Relaxed crystal structures

YPtIn (P-62m), no spin, relaxed in r2SCAN:
{"group": "P-62m", "cell": {"a": 7.64, "c": 3.86}, "sites": [["Y", "3f", 0.4065, 0, 0], ["Pt", "1a", 0, 0, 0], ["Pt", "2d", "1/3", "2/3", 0.5], ["In", "3g", 0.7403, 0, 0.5]]}

IrInSn (P4/nmm), no spin, relaxed in r2SCAN:
{"group": "P4/nmm", "origin": 2, "cell": {"a": 4.506, "c": 6.319}, "sites": [["Sn", "2a", 0.75, 0.25, 0], ["In", "2b", 0.75, 0.25, 0.5], ["Ir", "2c", 0.25, 0.25, 0.2339]]}
